Relaxed surfaces of Pt4Ge2BeSi (P21)

Miller indices refer to the conventional cell with roughly a = 7.2 Å, b = 5.5 Å, c = 7.0 Å, beta = 120.9°. A slab's termination, or an adsorbate's site, needn't be the most stable one. Unless it was free, the lattice is the bulk crystal's, which may come from another functional.

A (100) slab (4 Be, 8 Ge, 16 Pt and 4 Si atoms), relaxed in RPBE:
32
Lattice="5.6663 0 0 0 7.1752 0 0 0 25.4669" pbc="T T F"
Ge 3.88 4.454 7.141
Ge 4.702 0.962 7.293
Pt 0.082 5.958 8.156
Pt 2.784 2.382 8.327
Pt 2.868 6.616 8.339
Pt 5.628 2.964 8.519
Be 1.075 0.852 8.962
Si 1.837 4.484 9.013
Si 4.585 6.534 10.141
Be 3.886 2.964 10.237
Pt 2.827 0.886 10.941
Pt 5.582 4.455 10.991
Pt 5.634 1.374 11.064
Pt 2.813 5.006 11.203
Ge 1.746 2.912 12.145
Ge 1.068 6.538 12.227
Ge 3.901 1.082 13.24
Ge 4.58 4.708 13.321
Pt 5.646 2.615 14.264
Pt 2.801 6.246 14.403
Pt 2.749 3.165 14.476
Pt 5.661 6.734 14.526
Be 1.053 4.656 15.23
Si 1.751 1.086 15.326
Si 4.67 3.136 16.454
Be 3.908 6.768 16.505
Pt 2.795 4.656 16.948
Pt 0.035 1.004 17.128
Pt 5.617 5.238 17.14
Pt 2.915 1.662 17.311
Ge 1.869 6.658 18.174
Ge 1.046 3.166 18.326

A (100) slab with H added as an adsorbate (8 Be, 16 Ge, 1 H, 32 Pt and 8 Si atoms), relaxed in RPBE with the first 32 atoms held:
65
Lattice="5.6663 7.1752 0 -5.6663 7.1752 0 0 0 25.4669" pbc="T T F"
Ge -1.787 4.454 5.891
Ge -1.787 11.629 5.891
Ge -0.965 8.137 6.043
Ge 4.702 8.137 6.043
Pt 0.082 5.958 6.906
Pt 0.082 13.133 6.906
Pt -2.799 6.616 7.089
Pt 2.868 6.616 7.089
Pt -2.883 9.558 7.077
Pt 2.784 9.558 7.077
Pt -0.038 2.964 7.269
Pt -0.038 10.14 7.269
Be -4.591 8.027 7.712
Be 1.075 8.027 7.712
Si 1.837 4.484 7.763
Si 1.837 11.659 7.763
Si -1.082 6.534 8.891
Si 4.585 6.534 8.891
Be -1.781 2.964 8.987
Be -1.781 10.14 8.987
Pt -0.084 4.455 9.741
Pt -2.839 8.062 9.691
Pt 2.827 8.062 9.691
Pt -0.084 11.631 9.741
Pt -0.033 1.374 9.814
Pt -0.033 8.549 9.814
Pt -2.853 5.006 9.953
Pt 2.813 5.006 9.953
Ge 1.746 2.912 10.895
Ge 1.746 10.087 10.895
Ge -4.598 6.538 10.977
Ge 1.068 6.538 10.977
Ge -1.749 8.274 11.983
Ge 3.893 8.271 11.991
Ge -1.081 4.714 12.072
Ge -1.083 11.89 12.072
Pt -0.024 2.62 13.019
Pt -0.018 9.805 13.023
Pt -2.854 6.26 13.137
Pt 2.804 6.252 13.147
Pt -2.917 10.352 13.227
Pt 2.742 10.352 13.226
Pt -0.003 6.738 13.286
Pt -0.004 13.916 13.27
Be 1.058 4.669 13.982
Si -3.919 8.276 14.045
Be 1.067 11.859 13.984
Si 1.757 8.263 14.076
Si -1.007 3.156 15.198
Si -0.991 10.313 15.215
Be -1.797 6.762 15.298
Be 3.9 6.772 15.268
Pt -2.874 4.65 15.715
Pt 2.805 4.663 15.707
Pt 0.036 1.018 15.881
Pt -0.051 5.251 15.899
Pt 0.026 8.182 15.886
Pt -0.047 12.425 15.908
Pt -2.773 8.843 16.032
Pt 2.913 8.847 16.061
Ge -3.803 6.669 16.927
Ge 1.871 6.669 16.918
Ge 1.04 3.166 17.056
Ge 1.053 10.366 17.074
H -3.724 6.657 18.482

A (100) slab with H added as an adsorbate (8 Be, 16 Ge, 1 H, 32 Pt and 8 Si atoms), relaxed in RPBE with the first 32 atoms held:
65
Lattice="5.6663 7.1752 0 -5.6663 7.1752 0 0 0 25.4669" pbc="T T F"
Ge -1.787 4.454 5.891
Ge -1.787 11.629 5.891
Ge -0.965 8.137 6.043
Ge 4.702 8.137 6.043
Pt 0.082 5.958 6.906
Pt 0.082 13.133 6.906
Pt -2.799 6.616 7.089
Pt 2.868 6.616 7.089
Pt -2.883 9.558 7.077
Pt 2.784 9.558 7.077
Pt -0.038 2.964 7.269
Pt -0.038 10.14 7.269
Be -4.591 8.027 7.712
Be 1.075 8.027 7.712
Si 1.837 4.484 7.763
Si 1.837 11.659 7.763
Si -1.082 6.534 8.891
Si 4.585 6.534 8.891
Be -1.781 2.964 8.987
Be -1.781 10.14 8.987
Pt -0.084 4.455 9.741
Pt -2.839 8.062 9.691
Pt 2.827 8.062 9.691
Pt -0.084 11.631 9.741
Pt -0.033 1.374 9.814
Pt -0.033 8.549 9.814
Pt -2.853 5.006 9.953
Pt 2.813 5.006 9.953
Ge 1.746 2.912 10.895
Ge 1.746 10.087 10.895
Ge -4.598 6.538 10.977
Ge 1.068 6.538 10.977
Ge -1.757 8.253 11.987
Ge 3.9 8.251 11.987
Ge -1.063 4.724 12.081
Ge -1.056 11.847 12.083
Pt -0.02 2.61 12.994
Pt -2.868 6.23 13.124
Pt 2.814 6.215 13.13
Pt -0.031 9.758 13.098
Pt -2.919 10.334 13.222
Pt 2.745 10.35 13.211
Pt 0.002 6.755 13.322
Pt -0.005 13.903 13.274
Be 1.052 4.65 13.956
Be 1.056 11.837 13.98
Si -3.925 8.255 14.057
Si 1.812 8.252 14.058
Si -0.993 3.127 15.185
Be -1.784 6.75 15.214
Be 3.91 6.771 15.234
Si -1.01 10.337 15.226
Pt -2.853 4.656 15.674
Pt 2.791 4.659 15.684
Pt 0.018 0.999 15.876
Pt -0.038 5.234 15.876
Pt -0.057 8.17 15.906
Pt -0.049 12.42 15.903
Pt -2.796 8.846 16.049
Pt 2.89 8.849 16.072
Ge -3.807 6.648 16.929
Ge 1.912 6.66 16.923
Ge 1.024 3.174 17.068
Ge 1.127 10.415 17.123
H -0.508 8.171 17.433

A (100) slab with CO added as an adsorbate (8 Be, 1 C, 16 Ge, 1 O, 32 Pt and 8 Si atoms), relaxed in RPBE with the first 32 atoms held:
66
Lattice="5.6663 7.1752 0 -5.6663 7.1752 0 0 0 25.4669" pbc="T T F"
Ge -1.787 4.454 5.891
Ge -1.787 11.629 5.891
Ge -0.965 8.137 6.043
Ge 4.702 8.137 6.043
Pt 0.082 5.958 6.906
Pt 0.082 13.133 6.906
Pt -2.799 6.616 7.089
Pt 2.868 6.616 7.089
Pt -2.883 9.558 7.077
Pt 2.784 9.558 7.077
Pt -0.038 2.964 7.269
Pt -0.038 10.14 7.269
Be -4.591 8.027 7.712
Be 1.075 8.027 7.712
Si 1.837 4.484 7.763
Si 1.837 11.659 7.763
Si -1.082 6.534 8.891
Si 4.585 6.534 8.891
Be -1.781 2.964 8.987
Be -1.781 10.14 8.987
Pt -0.084 4.455 9.741
Pt -2.839 8.062 9.691
Pt 2.827 8.062 9.691
Pt -0.084 11.631 9.741
Pt -0.033 1.374 9.814
Pt -0.033 8.549 9.814
Pt -2.853 5.006 9.953
Pt 2.813 5.006 9.953
Ge 1.746 2.912 10.895
Ge 1.746 10.087 10.895
Ge -4.598 6.538 10.977
Ge 1.068 6.538 10.977
Ge -1.785 8.258 11.994
Ge 3.911 8.261 11.985
Ge -1.075 4.701 12.071
Ge -1.077 11.891 12.078
Pt -0.004 2.605 13.01
Pt -0.03 9.774 12.996
Pt -2.867 6.235 13.144
Pt 2.8 6.248 13.124
Pt 2.741 10.344 13.221
Pt -0.018 6.733 13.259
Pt -2.918 10.345 13.251
Pt 0.016 13.933 13.288
Be 1.031 11.832 13.949
Be 1.034 4.652 13.967
Si 1.747 8.258 14.048
Si -3.856 8.259 14.189
Si -1.039 3.144 15.145
Be -1.84 6.811 15.244
Be 3.864 6.788 15.225
Si -1.088 10.305 15.157
Pt -2.923 4.668 15.669
Pt 2.72 4.675 15.694
Pt -0.01 8.192 15.806
Pt -0.136 12.408 15.834
Pt -0.001 1.013 15.901
Pt -0.113 5.257 15.855
Pt 2.88 8.858 16.045
Pt -2.797 8.861 16.372
Ge 1.816 6.67 16.878
Ge -3.965 6.562 16.984
Ge 1.011 10.362 17.016
Ge 0.74 3.198 17.19
C -2.252 9.158 18.217
O -1.944 9.223 19.329

A (100) slab with CO added as an adsorbate (8 Be, 1 C, 16 Ge, 1 O, 32 Pt and 8 Si atoms), relaxed in RPBE with the first 32 atoms held:
66
Lattice="5.6663 7.1752 0 -5.6663 7.1752 0 0 0 25.4669" pbc="T T F"
Ge -1.787 4.454 5.891
Ge -1.787 11.629 5.891
Ge -0.965 8.137 6.043
Ge 4.702 8.137 6.043
Pt 0.082 5.958 6.906
Pt 0.082 13.133 6.906
Pt -2.799 6.616 7.089
Pt 2.868 6.616 7.089
Pt -2.883 9.558 7.077
Pt 2.784 9.558 7.077
Pt -0.038 2.964 7.269
Pt -0.038 10.14 7.269
Be -4.591 8.027 7.712
Be 1.075 8.027 7.712
Si 1.837 4.484 7.763
Si 1.837 11.659 7.763
Si -1.082 6.534 8.891
Si 4.585 6.534 8.891
Be -1.781 2.964 8.987
Be -1.781 10.14 8.987
Pt -0.084 4.455 9.741
Pt -2.839 8.062 9.691
Pt 2.827 8.062 9.691
Pt -0.084 11.631 9.741
Pt -0.033 1.374 9.814
Pt -0.033 8.549 9.814
Pt -2.853 5.006 9.953
Pt 2.813 5.006 9.953
Ge 1.746 2.912 10.895
Ge 1.746 10.087 10.895
Ge -4.598 6.538 10.977
Ge 1.068 6.538 10.977
Ge -1.76 8.267 11.992
Ge 3.91 8.282 11.979
Ge -1.081 4.71 12.075
Ge -1.059 11.849 12.078
Pt -0.022 2.628 13.031
Pt -2.88 6.228 13.121
Pt 2.798 6.215 13.071
Pt -0.033 9.778 13.111
Pt 2.736 10.32 13.243
Pt -2.925 10.364 13.249
Pt -0.018 6.731 13.298
Pt 0 13.92 13.292
Be 1.074 4.683 14.016
Be 1.036 11.83 14.004
Si 1.765 8.222 14.094
Si -3.912 8.266 14.064
Be 3.937 6.81 14.958
Be -1.804 6.785 15.147
Si -1.006 3.171 15.197
Si -1.019 10.362 15.258
Pt -2.893 4.676 15.667
Pt 2.833 4.739 15.753
Pt 0.005 8.207 15.916
Pt 0.026 1.039 15.962
Pt -0.052 5.276 15.993
Pt -0.039 12.465 16.01
Pt -2.787 8.836 16.056
Pt 2.94 8.8 16.072
Ge 1.105 3.261 17.028
Ge -3.701 6.655 17.016
Ge 1.115 10.331 17.087
Ge 3.697 6.689 17.327
C 0.09 6.833 17.451
O 0.112 6.832 18.627
